Relaxed structures from a DFT study of the Σ3 (110)/(114)[1-10] asymmetric tilt grain boundary in L12 Al3Sc

They can include metastable forms and reference structures, such as a clean host or a free molecule. Learned potentials proposed many of the starting structures, and made any amorphous part.

One form of the boundary (180 Al and 60 Sc atoms), relaxed in r2SCAN:
240
Lattice="11.5587 0 0.0013 5.7793 12.2598 0.0033 2.8866 -3.679 29.4202" pbc="T T T"
Al 2.89 6.13 0
Al 8.669 6.13 0
Al 11.565 6.135 0.004
Al 5.784 10.256 0.006
Al 8.662 10.253 0.011
Al 11.562 10.255 0.008
Al 14.453 10.258 0.003
Sc 7.223 4.031 1.414
Al 4.332 4.06 1.416
Al 10.117 4.062 1.412
Al 4.335 8.206 1.426
Al 10.113 8.208 1.437
Sc 13.004 8.212 1.445
Sc 1.443 0.015 1.495
Al 4.332 0.002 1.511
Sc 7.226 0.014 1.48
Al 10.116 0.002 1.507
Sc 13.004 4.034 1.459
Sc 7.224 8.202 1.457
Al 5.784 6.106 2.813
Al 8.663 6.106 2.814
Al 11.561 6.127 2.818
Al 14.447 6.127 2.817
Al 14.446 10.272 2.948
Al 2.881 2.018 2.983
Al 5.774 2.019 2.953
Al 8.675 2.019 2.95
Al 11.566 2.019 2.98
Al 5.785 10.263 2.953
Al 8.662 10.264 2.957
Al 11.564 10.274 2.953
Sc 4.318 4.088 4.245
Sc 10.13 4.088 4.243
Al 7.224 4.016 4.265
Al 7.223 8.134 4.292
Sc 10.099 8.158 4.261
Al 13.004 8.202 4.264
Sc 15.908 8.158 4.258
Al 13.004 4.058 4.374
Al 1.444 0.059 4.643
Sc 4.331 0.074 4.57
Al 7.224 0.084 4.624
Sc 10.118 0.074 4.567
Al 5.846 5.975 5.593
Al 8.603 5.975 5.594
Al 11.56 6.104 5.557
Al 14.447 6.104 5.556
Al 5.819 10.099 5.802
Al 8.628 10.1 5.803
Al 11.592 10.139 5.799
Al 14.416 10.139 5.798
Al 2.946 2.449 6.195
Al 11.502 2.45 6.195
Al 5.795 2.67 6.261
Al 8.654 2.671 6.262
Sc 7.224 7.864 7.121
Al 10.114 7.941 7.138
Sc 13.004 7.931 7.089
Al 15.893 7.942 7.137
Al 5.749 0.149 7.342
Al 8.699 0.149 7.342
Al 2.948 0.054 7.362
Al 11.5 0.053 7.361
Sc 13.004 4.697 7.477
Sc 4.406 4.958 7.869
Al 7.224 5.018 7.929
Sc 10.042 4.958 7.87
Al 11.525 9.833 8.539
Al 14.482 9.833 8.539
Al 8.696 9.807 8.556
Al 17.311 9.808 8.555
Al 4.326 2.21 8.81
Al 10.122 2.21 8.81
Sc 7.224 2.261 8.818
Sc 13.003 2.093 8.85
Al 5.772 7.022 9.439
Al 8.676 7.022 9.439
Al 11.582 6.964 9.384
Al 14.426 6.964 9.384
Al 1.445 -0.499 9.911
Al 7.224 -0.448 9.852
Sc 4.334 -0.442 9.952
Sc 10.115 -0.442 9.953
Al 11.585 4.276 10.249
Al 14.423 4.276 10.249
Al 5.77 4.286 10.321
Al 8.679 4.286 10.321
Sc 7.224 9.054 10.896
Al 10.122 9.055 10.884
Sc 13.004 9.053 10.867
Al 15.885 9.055 10.884
Al 2.894 1.587 11.303
Al 5.787 1.591 11.296
Al 8.662 1.591 11.296
Al 11.555 1.587 11.303
Al 7.224 6.325 11.824
Sc 10.122 6.325 11.809
Al 13.004 6.317 11.8
Sc 15.886 6.325 11.809
Al 2.893 -1.164 12.323
Al 5.784 -1.158 12.313
Al 8.665 -1.158 12.313
Al 11.556 -1.165 12.323
Al 4.332 3.614 12.749
Al 10.117 3.614 12.75
Sc 7.224 3.611 12.768
Sc 13.004 3.609 12.756
Al 8.678 8.371 13.282
Al 11.558 8.37 13.274
Al 14.45 8.37 13.274
Al 17.33 8.371 13.282
Sc 4.338 0.9 13.725
Al 7.224 0.893 13.732
Sc 10.111 0.9 13.725
Al 13.004 0.892 13.736
Al 11.561 5.648 14.228
Al 14.447 5.648 14.228
Al 5.78 5.653 14.233
Al 8.669 5.653 14.233
Sc 1.445 -1.836 14.71
Al 4.338 -1.836 14.707
Sc 7.224 -1.836 14.71
Al 10.11 -1.836 14.71
Al 5.781 2.939 15.192
Al 8.667 2.939 15.192
Al 11.559 2.935 15.188
Al 14.448 2.934 15.188
Al 7.224 7.695 15.685
Sc 10.117 7.687 15.696
Al 13.004 7.694 15.689
Sc 15.89 7.687 15.696
Al 2.898 0.216 16.139
Al 5.778 0.217 16.147
Al 8.67 0.217 16.147
Al 11.55 0.216 16.139
Sc 7.224 4.979 16.665
Al 10.111 4.973 16.671
Sc 13.004 4.976 16.653
Al 15.896 4.973 16.671
Al 11.564 9.745 17.108
Al 14.444 9.745 17.108
Al 8.672 9.752 17.098
Al 17.335 9.751 17.098
Sc 4.342 2.262 17.611
Al 7.224 2.271 17.62
Sc 10.106 2.262 17.612
Al 13.004 2.262 17.597
Al 8.674 7 18.118
Al 11.567 6.996 18.124
Al 14.441 6.996 18.124
Al 17.334 7 18.118
Al 4.343 -0.468 18.537
Al 10.106 -0.468 18.537
Sc 13.004 -0.467 18.525
Sc 7.224 -0.466 18.554
Al 11.549 4.301 19.099
Al 14.458 4.301 19.099
Al 5.805 4.311 19.172
Al 8.643 4.311 19.172
Sc 10.113 9.029 19.468
Sc 15.894 9.029 19.468
Al 18.783 9.086 19.51
Al 13.004 9.035 19.569
Al 5.802 1.623 20.036
Al 8.646 1.623 20.036
Al 11.552 1.565 19.982
Al 14.456 1.565 19.982
Sc 13.004 6.327 20.602
Al 10.106 6.377 20.611
Al 15.902 6.377 20.611
Sc 7.225 6.494 20.57
Al 2.917 -1.221 20.866
Al 5.746 -1.246 20.882
Al 8.703 -1.246 20.881
Al 11.532 -1.22 20.865
Al 13.004 3.569 21.492
Sc 10.186 3.629 21.551
Sc 15.822 3.629 21.552
Sc 7.224 3.89 21.944
Al 11.529 8.438 22.079
Al 14.479 8.438 22.079
Al 8.728 8.534 22.06
Al 17.28 8.533 22.059
Al 4.335 0.645 22.283
Al 10.114 0.646 22.282
Sc 7.224 0.656 22.332
Sc 13.004 0.723 22.3
Al 11.574 5.916 23.159
Al 14.433 5.917 23.159
Al 8.726 6.137 23.226
Al 17.282 6.138 23.226
Al 5.812 -1.552 23.623
Al 8.636 -1.552 23.622
Al 11.6 -1.513 23.618
Al 14.409 -1.512 23.618
Al 11.625 2.612 23.827
Al 14.382 2.612 23.827
Al 5.781 2.483 23.865
Al 8.668 2.483 23.864
Al 13.004 8.503 24.797
Al 18.784 8.528 24.778
Sc 10.11 8.513 24.854
Sc 15.898 8.513 24.85
Al 7.224 4.53 25.046
Al 13.005 0.453 25.128
Sc 4.32 0.429 25.163
Al 7.224 0.385 25.157
Sc 10.129 0.429 25.16
Sc 10.098 4.499 25.178
Sc 15.91 4.499 25.176
Al 13.004 4.571 25.156
Al 8.662 6.568 26.44
Al 17.347 6.569 26.438
Al 5.782 -1.685 26.472
Al 8.664 -1.687 26.468
Al 11.566 -1.677 26.464
Al 14.443 -1.675 26.468
Al 11.553 6.568 26.47
Al 14.454 6.568 26.468
Al 5.781 2.46 26.604
Al 8.667 2.46 26.602
Al 11.565 2.482 26.607
Al 14.444 2.481 26.608
Al 10.112 8.585 27.914
Sc 13.002 8.573 27.94
Al 15.896 8.585 27.909
Sc 18.785 8.572 27.926
Sc 7.224 0.375 27.976
Al 10.115 0.379 27.984
Sc 13.004 0.385 27.964
Al 15.893 0.381 27.994
Al 10.111 4.525 28.009
Al 15.897 4.527 28.005
Sc 7.224 4.553 27.962
Sc 13.005 4.556 28.007
Al 5.775 -1.671 29.417
Al 8.666 -1.668 29.412
Al 11.566 -1.666 29.41
Al 14.444 -1.669 29.415
Al 8.663 2.452 29.417
